Relaxed surfaces of MgAu2F8 (P21/c)

Miller indices refer to the conventional cell with roughly a = 5.5 Å, b = 5.5 Å, c = 10.8 Å, beta = 109.4°. A slab's termination, or an adsorbate's site, needn't be the most stable one. Unless it was free, the lattice is the bulk crystal's, which may come from another functional.

A (011) slab (12 Au, 48 F and 6 Mg atoms), relaxed in r2SCAN:
66
Lattice="5.4941 0 0 -1.9147 11.5013 0 0 0 30.9436" pbc="T T F"
F 3.114 10.374 7.383
F 0.253 10.571 7.885
Au -1.145 9.395 8.417
F 2.904 8.187 8.984
F 4.462 1.589 9.405
F 0.139 8.379 9.527
F 1.694 2.174 9.702
Au 2.851 0.611 9.97
F 2.027 10.554 10.334
Mg 1.788 8.56 10.533
F 4.247 5.948 10.624
F -0.624 11.207 10.587
Mg 0.038 2.53 10.732
F 1.598 6.57 10.899
Au 2.681 4.988 11.069
F 3.8 3.407 11.241
F 1.033 4.003 11.524
F 3.51 8.788 11.62
F 5.077 1.315 12.184
F 0.72 8.796 12.222
F 2.198 1.419 12.665
Au -0.837 7.759 12.793
Au 0.796 0.287 13.298
F 3.142 6.755 13.373
F 2.904 10.657 13.903
F 0.259 6.712 14.016
F 4.43 4.147 14.301
F 0.117 10.799 14.412
F 1.722 4.658 14.695
Au 2.872 3.109 14.875
F 3.979 1.521 15.03
F 1.351 2.088 15.396
Mg 0 5.343 15.472
F -1.351 8.597 15.547
Mg 1.79 11.093 15.472
F 1.515 9.164 15.914
Au 2.622 7.576 16.069
F 3.772 6.027 16.248
F 3.462 11.388 16.532
F 1.064 6.539 16.643
F -0.259 3.973 16.927
F 2.59 0.029 17.04
F 2.352 3.931 17.571
Au -0.796 10.399 17.646
Au 0.837 2.927 18.151
F 3.297 9.267 18.278
F 4.774 1.89 18.722
F 0.417 9.371 18.76
F 1.984 1.897 19.324
F -1.033 6.683 19.42
F 1.694 7.279 19.702
Au 2.813 5.698 19.875
F 3.897 4.116 20.045
Mg -0.038 8.156 20.211
F 1.247 4.737 20.32
Mg 3.706 2.126 20.411
F -1.291 10.979 20.357
F 3.467 0.132 20.609
Au 2.643 10.074 20.973
F 3.8 8.512 21.242
F -0.139 2.306 21.416
F 1.032 9.097 21.539
F 2.59 2.499 21.959
Au 1.145 1.29 22.527
F 5.241 0.114 23.058
F 2.381 0.311 23.561

A (11-1) slab (12 Au, 48 F and 6 Mg atoms), relaxed in r2SCAN:
66
Lattice="7.8045 0 0 -1.3479 10.1688 0 0 0 26.2886" pbc="T T F"
F 3.545 8.139 7.165
F 2.815 5.54 7.449
F -0.971 9.935 7.428
Au 2.422 7.157 8.337
F -0.815 7.357 8.442
F 1.781 3.279 8.578
Au 5.788 8.897 8.63
F 5.891 0.228 8.815
F 5.357 5.119 8.996
F 4.518 2.43 9.144
F 2.044 8.872 9.252
Mg 4.057 0.518 9.438
Mg -0.637 5.703 9.489
F 1.252 6.101 9.545
F 2.108 0.85 9.693
Au 0.808 2.281 9.854
F 4.769 7.867 9.911
F -0.45 3.763 9.959
Au 4.18 4.063 10.159
F -0.374 8.619 11.085
F 7.576 1.252 11.182
F 3.821 5.629 11.248
F 4.38 0.348 11.343
F 3.063 3.047 11.32
F 6.737 6.023 11.352
Au 6.295 7.668 12.283
F 3.109 7.947 12.352
F 5.755 3.815 12.538
Au 1.905 9.452 12.544
F 2.016 0.758 12.732
F 1.433 5.601 12.769
Mg 0.069 1.044 13.144
F 0.701 2.939 13.083
Mg 3.297 6.128 13.144
F 5.894 9.318 13.205
F 5.162 6.655 13.519
F 5.927 1.33 13.556
Au 4.69 2.804 13.745
F 0.84 8.441 13.751
F 3.485 4.309 13.937
Au 0.3 4.589 14.006
F 3.563 1.739 14.946
F -0.143 6.233 14.936
F 2.774 6.627 15.04
F 3.532 9.209 14.969
F 0.367 0.836 15.107
F 6.969 3.637 15.204
Au 2.415 8.193 16.13
F -0.76 8.493 16.33
F 1.826 4.389 16.378
Au 5.787 9.975 16.435
F 5.835 1.237 16.595
F 5.343 6.155 16.743
Mg -0.573 6.553 16.8
Mg 3.886 1.569 16.85
F 4.551 3.384 17.036
F 2.077 9.826 17.145
F 1.238 7.137 17.293
F 2.051 1.859 17.473
Au 0.806 3.359 17.658
F 4.814 8.977 17.711
F -0.395 4.899 17.846
Au 4.173 5.099 17.952
F 3.78 6.716 18.84
F -0.239 2.321 18.861
F 3.05 4.117 19.124

A (100) slab (12 Au, 48 F and 6 Mg atoms), relaxed in r2SCAN:
66
Lattice="5.543 0 0 0 10.6943 0 0 0 29.1134" pbc="T T F"
F 5.205 1.921 6.704
F 3.109 7.269 6.704
F 2.57 4.569 7.462
F 0.202 9.916 7.462
Au 4.428 0.602 7.808
Au 3.887 5.949 7.808
F 3.075 1.903 8.341
F 5.24 7.25 8.341
F 4.583 4.524 8.969
F 3.732 9.872 8.969
Mg 2.832 3.579 9.301
Mg 5.482 8.926 9.301
F 0.771 0.003 9.799
F 2.001 5.35 9.799
F 1.257 2.691 10.176
F 1.514 8.039 10.176
F 3.753 3.082 11.048
F 4.561 8.43 11.048
Au 1.247 1.094 11.32
Au 1.524 6.441 11.32
F 3.984 0.354 11.563
F 4.331 5.701 11.563
F 1.593 4.886 12.415
F 1.178 10.233 12.415
Au 4.34 4.101 12.6
Au 3.975 9.448 12.6
F 1.743 2.115 12.889
F 1.028 7.463 12.889
F 4.361 2.472 13.686
F 3.954 7.82 13.686
F 4.928 5.144 14.126
F 3.386 10.491 14.126
Mg 2.771 1.669 14.557
Mg 0 7.016 14.557
F 2.157 3.541 14.988
F 0.615 8.889 14.988
F 1.182 0.866 15.428
F 1.589 6.213 15.428
F 3.8 1.223 16.224
F 4.515 6.57 16.224
Au 1.568 4.585 16.514
Au 1.203 9.932 16.514
F 4.365 3.8 16.699
F 3.95 9.147 16.699
F 1.559 2.985 17.55
F 1.212 8.332 17.55
Au 4.296 2.244 17.794
Au 4.019 7.592 17.794
F 1.79 0.256 18.065
F 0.982 5.603 18.065
F 4.286 0.647 18.937
F 4.029 5.994 18.937
F 4.772 3.336 19.314
F 3.542 8.683 19.314
Mg 0.061 5.106 19.813
Mg 2.711 10.454 19.813
F 1.811 4.161 20.144
F 0.96 9.509 20.144
F 2.468 1.436 20.772
F 0.303 6.783 20.772
Au 1.115 2.737 21.305
Au 1.656 8.084 21.305
F 5.341 4.117 21.651
F 2.973 9.464 21.651
F 0.338 1.417 22.409
F 2.434 6.764 22.409

A (001) slab (8 Au, 32 F and 4 Mg atoms), relaxed in r2SCAN:
44
Lattice="5.4941 0 0 0 5.543 0 0 0 33.895" pbc="T T F"
F 0.428 4.843 6.992
F 3.494 3.924 7.481
Au 4.363 0.113 7.679
F 5.215 1.806 8.038
F 2.822 1.121 8.408
Mg 3.734 2.756 9.077
F 5.344 3.787 9.666
F 2.573 4.142 9.896
F 3.491 1.873 10.915
Au 1.058 4.226 11.113
F 0.595 1.428 11.344
F 5.059 4.292 12.296
Au 4.56 1.491 12.489
F 2.214 4.739 12.58
F 2.991 1.595 13.657
F 0.213 1.089 14.004
Mg 1.922 0.079 14.365
F 3.646 4.661 14.724
F 0.857 4.077 15.001
F 1.63 0.848 16.197
Au 4.799 4.142 16.19
F 4.247 1.394 16.544
F 3.286 4.166 17.351
Au 2.735 1.37 17.705
F 0.41 3.62 17.698
F 1.183 1.306 18.894
F 3.888 1.889 19.171
Mg 0.118 2.85 19.53
F 1.826 3.86 19.891
F 4.542 4.367 20.238
F 5.32 1.968 21.315
Au 2.974 4.262 21.406
F 2.475 1.521 21.599
F 1.445 4.2 22.551
Au 0.981 1.454 22.782
F 4.042 4.644 22.98
F 4.961 1.371 23.999
F 2.189 1.015 24.229
Mg 3.8 5.527 24.818
F 4.711 3.892 25.487
F 2.319 4.578 25.857
Au 3.171 2.884 26.216
F 4.039 1.152 26.414
F 1.612 2.071 26.903

A (010) slab (8 Au, 32 F and 4 Mg atoms), relaxed in r2SCAN:
44
Lattice="5.4941 0 0 -1.9147 10.0775 0 0 0 27.0841" pbc="T T F"
F 1.738 7.469 7.358
Au 0.816 9.042 7.847
F 2.527 9.983 7.776
F -0.898 8.189 8.053
F 1.649 0.528 8.385
Mg -1.8 9.639 9.343
F 3.186 7.926 10.209
F 3.855 0.038 10.337
F 2.971 5.208 10.597
Au -1.059 6.498 10.602
F 0.347 7.785 10.553
F 1.096 0.316 10.907
Au 2.699 1.463 10.966
F 4.234 2.574 11.03
F 0.208 5.103 11.058
F 1.591 2.919 11.599
Mg 1.849 4.818 12.169
F 2.136 6.713 12.742
F 3.559 4.595 13.209
F -0.484 7.015 13.303
Au 1.017 8.188 13.319
F 2.555 9.399 13.325
F 3.22 1.976 13.781
Au 4.721 3.149 13.765
F 0.766 4.361 13.759
F -0.145 9.634 13.875
F 0.346 1.674 14.342
Mg -1.855 9.856 14.915
F 3.381 7.957 15.485
F 3.913 0.065 16.026
Au -1.005 6.501 16.119
F 0.529 7.613 16.054
F 2.886 5.355 16.178
F 1.182 0.17 16.487
Au 2.645 1.459 16.482
F 4.052 2.746 16.531
F 0.151 5.077 16.747
F 1.396 2.887 16.875
Mg 1.904 4.6 17.741
F 3.439 5.566 18.699
F 2.807 3.15 19.031
Au 4.521 4.003 19.237
F 0.737 4.944 19.309
F -0.051 2.43 19.726

A (11-3) slab (16 Au, 64 F and 8 Mg atoms), relaxed in r2SCAN:
88
Lattice="7.8045 0 0 -1.2788 13.6211 0 0 0 28.6849" pbc="T T F"
F 1.235 3.442 7.067
F 5.604 2.417 7.99
F 0.023 5.641 8.451
Au 0.229 3.681 8.635
F 2.874 12.059 8.835
F 0.438 1.769 9.005
F -0.486 10.277 9.124
F 3.343 3.347 9.153
Au 4.604 1.993 9.545
F 0.493 13.137 9.605
F 5.012 6.137 9.949
Mg -0.012 0.144 10.047
F 5.918 0.582 9.995
Mg 6.926 6.167 10.108
F 6.918 4.094 10.223
Au 1.751 11.84 10.351
F 6.741 8.124 10.597
Au 6.287 10.038 10.689
F 5.873 11.938 10.665
F 1.631 4.917 10.88
F 2.971 10.509 11.082
F 3.565 1.59 11.177
F 3.539 7.919 11.459
Au 4.012 6.052 11.631
F 0.347 0.842 11.823
F 4.491 4.181 11.812
F 0.626 11.631 11.913
F -0.459 5.997 12.01
F 5.245 9.825 12.354
Au 0.738 4.562 12.535
F 3.496 12.964 12.518
F 5.872 2.102 12.708
Mg 3.299 9.475 12.733
Mg 3.902 2.564 12.829
F 1.969 3.14 13
F 1.396 8.886 12.985
F 3.033 5.969 13.26
Au 7.052 0.742 13.441
F 5.8 7.212 13.659
F 3.284 1.062 13.992
F 2.873 10.904 14.084
Au 2.401 12.779 14.065
F -0.244 4.268 14.191
F -0.888 13.003 14.21
F 4.25 3.607 14.494
F 3.615 8.494 14.475
Au 0.326 8.718 14.62
F -0.146 10.593 14.601
F 0.722 6.814 14.693
F 6.011 0.663 15.026
Au 4.758 7.134 15.244
F 0.973 1.907 15.425
F 2.037 4.736 15.685
F 1.331 12.611 15.7
Mg 0.103 5.312 15.856
F 5.939 5.774 15.977
Mg -0.572 12.022 15.952
Au 3.268 3.313 16.15
F -0.768 8.532 16.167
F 5.287 11.672 16.331
F 4.465 1.878 16.675
F 2.101 9.866 16.772
F 7.32 3.695 16.872
F 3.659 7.034 16.862
Au -0.007 1.824 17.053
F -0.812 13.578 17.226
F 0.44 6.286 17.508
F -0.244 10.988 17.603
F 2.375 2.959 17.805
F 4.658 9.559 18.02
Au 4.245 11.459 17.996
F 3.791 13.373 18.087
Au 0.976 9.657 18.334
F 4.893 3.782 18.462
Mg 4.884 1.709 18.577
Mg 4.018 7.731 18.638
F 6.798 1.739 18.736
F 5.892 7.293 18.69
Au 7.206 5.883 19.14
F 2.235 8.359 19.08
F 0.662 4.528 19.532
F 3.213 11.22 19.561
F 3.568 6.106 19.68
F -0.147 9.438 19.85
Au 3.777 4.195 20.05
F 3.983 2.235 20.234
F 6.207 5.459 20.694
F 2.771 4.434 21.618

A (10-2) slab (12 Au, 48 F and 6 Mg atoms), relaxed in r2SCAN:
66
Lattice="5.543 0 0 0 12.5078 0 0 0 29.7557" pbc="T T F"
F 1.279 3.245 7.238
F 1.493 9.499 7.238
F 0.569 1.405 9.135
Au 1.251 3.236 9.124
F 2.202 7.658 9.135
Au 1.521 9.49 9.124
F 1.926 5.07 9.176
F 0.845 11.324 9.176
F 4.018 3.261 9.78
F 4.297 9.514 9.78
Mg 0.198 0.074 10.495
Mg 2.573 6.328 10.495
F 1.224 3.231 11.072
F 1.548 9.485 11.072
F 1.733 0.293 11.649
F 4.549 1.269 11.551
F 1.038 6.547 11.649
F 3.765 7.523 11.551
Au 4.013 3.138 11.676
F 3.458 5.006 11.714
Au 4.301 9.392 11.676
F 4.857 11.259 11.714
Au 1.683 0.253 13.608
F 3.999 2.997 13.638
F 0.558 4.648 13.573
Au 1.088 6.507 13.608
F 4.316 9.251 13.638
F 2.213 10.902 13.573
F 1.111 2.099 13.677
F 1.66 8.353 13.677
F 4.458 0.057 14.245
F 3.857 6.311 14.245
Mg 0 3.254 14.878
Mg 2.771 9.508 14.878
F 1.686 0.198 15.51
F 1.085 6.452 15.51
Au 4.455 0.001 16.148
F 1.544 3.511 16.118
F 4.432 4.409 16.078
Au 3.86 6.255 16.148
F 1.227 9.765 16.118
F 3.883 10.663 16.078
F 4.985 1.86 16.183
F 3.33 8.114 16.183
F 2.085 1.503 18.042
F 0.686 7.757 18.042
Au 1.529 3.371 18.08
F 3.81 6.216 18.106
Au 1.242 9.625 18.08
F 4.505 12.47 18.106
F 0.994 5.239 18.204
F 1.778 11.493 18.204
F 4.319 3.278 18.684
F 3.995 9.532 18.684
Mg 2.969 0.181 19.261
Mg 5.345 6.435 19.261
F 1.525 3.248 19.976
F 1.246 9.502 19.976
F 3.617 1.438 20.58
Au 4.292 3.272 20.632
F 4.974 5.104 20.62
F 4.698 7.692 20.58
Au 4.022 9.526 20.632
F 3.341 11.358 20.62
F 4.264 3.264 22.518
F 4.05 9.517 22.518

A (120) slab (20 Au, 80 F and 10 Mg atoms), relaxed in r2SCAN with the first 38 atoms held:
110
Lattice="10.6943 0 0 -3.6778 11.7447 0 0 0 27.6554" pbc="T T F"
Au 0.595 1.021 11.483
F 1.612 2.661 11.686
F 4.824 6.38 11.815
Au 5.942 0.792 11.913
F 9.64 1.942 12.007
F -1.782 9.208 12.047
F 2.043 6.825 12.122
F 4.293 1.737 12.389
F 0.884 9.34 12.823
F 3.135 4.252 13.09
F 6.959 1.869 13.165
F 6.231 9.135 13.205
Au -0.765 10.286 13.299
F 0.354 4.697 13.397
F 3.565 8.416 13.526
F 8.482 3.92 13.71
Au 4.582 10.056 13.729
F -2.363 11.22 13.745
Mg 8.855 1.948 13.828
Mg 1.669 7.821 13.828
F 5.701 4.422 13.91
Au -1.244 5.586 13.927
F 5.551 11.721 13.945
F -0.227 7.225 14.129
F 2.985 10.945 14.259
Au 4.104 5.356 14.356
F 0.057 2.028 14.49
F 7.802 6.506 14.45
F 0.204 11.389 14.565
F 2.454 6.302 14.832
F 2.723 2.159 15.267
F 1.296 8.816 15.534
F 8.07 1.955 15.649
F 5.121 6.433 15.609
Au 1.074 3.105 15.742
F -1.485 9.261 15.84
F 5.404 1.236 15.97
Au 6.421 2.875 16.172
F 9.218 0.929 7.055
F -1.683 11.549 7.19
F 4.554 0.312 7.908
F 3.204 6.916 8.056
Au 2.777 1.04 8.384
Au 7.964 1.491 8.358
F 8.762 3.295 8.373
F 0.398 7.233 8.413
F 3.479 11.458 8.371
F 1.066 1.739 8.841
F 8.57 6.504 8.751
Au -1.147 8.194 8.948
F 5.718 6.829 9.034
Mg 1.745 10.713 8.975
F -0.087 9.809 9.069
Au 4.203 7.947 9.28
Mg -1.458 4.826 9.443
F 0.446 4.446 9.492
F -2.76 9.129 9.54
F 2.613 9.093 9.522
F 3.626 2.312 9.64
F 6.662 2.057 9.656
F 3.01 4.897 10.448
F 5.236 9.007 10.581
F 1.246 11.427 10.693
Au 1.266 5.631 10.794
F 8.041 4.477 10.874
F 2.2 0.114 11.009
F -0.565 6.221 11
F 5.401 3.828 11.188
Au 6.407 5.468 11.338
Mg 7.035 9.123 11.339
F 6.654 11.096 11.267
Mg 3.52 3.204 11.371
F 3.833 11.565 11.449
F 7.413 7.129 11.48
F -0.495 4.077 16.206
F 6.62 8.513 16.176
Mg 3.496 0.693 16.284
Mg 6.998 6.518 16.316
Au -3.068 10.173 16.317
F 7.379 4.546 16.388
F 1.616 0.069 16.467
F 4.817 3.782 16.647
F 3.904 9.42 16.655
F 5.992 11.164 16.781
Au 2.073 10.011 16.861
F 2.093 4.214 16.962
F -1.897 6.635 17.074
F 0.329 10.745 17.208
F 3.39 1.584 18.015
F 0.354 1.84 17.999
F 0.726 6.548 18.134
F 6.099 6.512 18.116
Mg 4.797 10.815 18.212
F 2.893 11.196 18.163
Au -0.864 7.695 18.375
F 3.426 5.832 18.586
F -2.38 8.812 18.621
Mg 1.594 4.929 18.68
Au 4.486 7.447 18.708
F 5.95 2.157 18.814
F 5.463 9.137 18.905
F 2.94 8.408 19.243
F 8.949 0.602 19.283
Au 9.746 2.406 19.297
Au 4.24 2.857 19.272
F -0.14 4.183 19.284
F 0.135 8.726 19.6
F 2.463 3.585 19.747
F 5.022 4.092 20.465
F 8.493 2.968 20.601
